Relaxed surfaces of EuCd2P2 (P-3m1)

Miller indices refer to the conventional cell with roughly a = 4.3 Å, c = 7.1 Å. A slab's termination, or an adsorbate's site, needn't be the most stable one. Unless it was free, the lattice is the bulk crystal's, which may come from another functional.

A (0001) slab (4 Cd, 2 Eu and 4 P atoms, net moment 14 μB), relaxed in r2SCAN:
10
Lattice="4.3351 0 0 -2.1675 3.7543 0 0 0 27.7186" pbc="T T F"
Cd 2.168 1.251 7.918
P 0 2.503 8.463
Eu 0 0 10.308
P 2.168 1.251 12.058
Cd 0 2.503 12.876
Cd 2.168 1.251 14.843
P 0 2.503 15.66
Eu 0 0 17.41
P 2.168 1.251 19.256
Cd 0 2.503 19.801

A (10-11) slab (8 Cd, 4 Eu and 8 P atoms, net moment 28 μB), relaxed in r2SCAN:
20
Lattice="4.3351 0 0 2.1675 8.0421 0 0 0 27.4445" pbc="T T F"
Cd 2.168 1.689 8.162
P 4.335 0.322 8.369
Eu 4.335 6.274 8.774
P 2.168 4.157 8.942
Cd 4.335 2.992 9.846
Cd 2.168 8.016 10.982
P 4.335 6.693 11.754
Eu 2.168 4.549 12.065
P 4.335 2.389 12.38
Cd 2.168 1.081 13.078
Cd 4.335 6.24 14.367
P 2.168 4.932 15.065
Eu 4.335 2.773 15.379
P 2.168 0.629 15.691
Cd 2.168 7.347 16.463
Cd 2.167 4.329 17.598
P 4.335 3.165 18.502
Eu 2.167 1.047 18.67
P 2.168 6.999 19.075
Cd 4.335 5.632 19.283

A (10-10) slab (12 Cd, 6 Eu and 12 P atoms, net moment 42 μB), relaxed in r2SCAN:
30
Lattice="7.1121 0 0 0 8.6701 0 0 0 26.7228" pbc="T T F"
Eu 7.016 8.668 7.979
P 5.242 2.027 8.802
P 5.253 6.633 8.828
Cd 2.831 2.332 9.449
Cd 2.846 6.332 9.491
Cd 5.825 4.32 9.576
P 1.74 0.007 10.21
P 1.482 4.326 10.169
Cd 4.63 0.009 10.353
Eu 7.081 6.553 11.544
Eu 7.093 2.124 11.607
Cd 2.634 4.262 12.548
P 5.312 4.307 12.634
P 5.316 0.025 12.841
Cd 2.565 0.066 12.776
Cd 4.547 6.436 13.947
P 1.796 6.478 13.882
P 1.8 2.196 14.088
Cd 4.478 2.24 14.175
Eu 0.019 4.379 15.115
Eu 0.031 8.62 15.178
Cd 2.482 6.494 16.37
P 5.372 6.496 16.513
P 5.63 2.177 16.554
Cd 1.287 2.182 17.147
Cd 4.266 0.171 17.231
Cd 4.281 4.171 17.274
P 1.87 4.475 17.92
P 1.859 8.54 17.895
Eu 0.096 6.505 18.744

A (11-22) slab (12 Cd, 6 Eu and 12 P atoms, net moment 42 μB), relaxed in r2SCAN:
30
Lattice="7.5085 0 0 0 8.3291 0 0 0 26.5886" pbc="T T F"
P 1.134 0.441 7.709
Cd 6.332 1.07 8.509
Eu 7.363 6.183 8.771
Cd 1.233 2.6 9.172
P 6.229 3.499 9.55
P 4.939 7.552 9.642
Cd 2.446 8.174 9.804
Eu 3.792 4.94 10.618
Cd 4.967 1.668 11.063
P 1.242 6.438 11.449
P 2.52 2.388 11.475
Cd 6.232 7.167 11.887
Eu 0.014 3.812 12.311
Cd 1.297 0.495 12.798
P 6.281 1.201 13.301
P 4.982 5.304 13.288
Cd 2.457 6.01 13.79
Eu 3.74 2.693 14.278
Cd 5.03 7.667 14.702
P 2.512 0.067 15.14
P 1.234 4.117 15.114
Cd 6.296 4.837 15.526
Eu 7.471 1.565 15.97
Cd 1.308 6.66 16.784
P 6.324 7.282 16.947
P 5.034 3.006 17.039
Cd 2.521 3.905 17.417
Eu 3.9 0.322 17.818
Cd 4.931 5.435 18.08
P 2.62 6.064 18.88
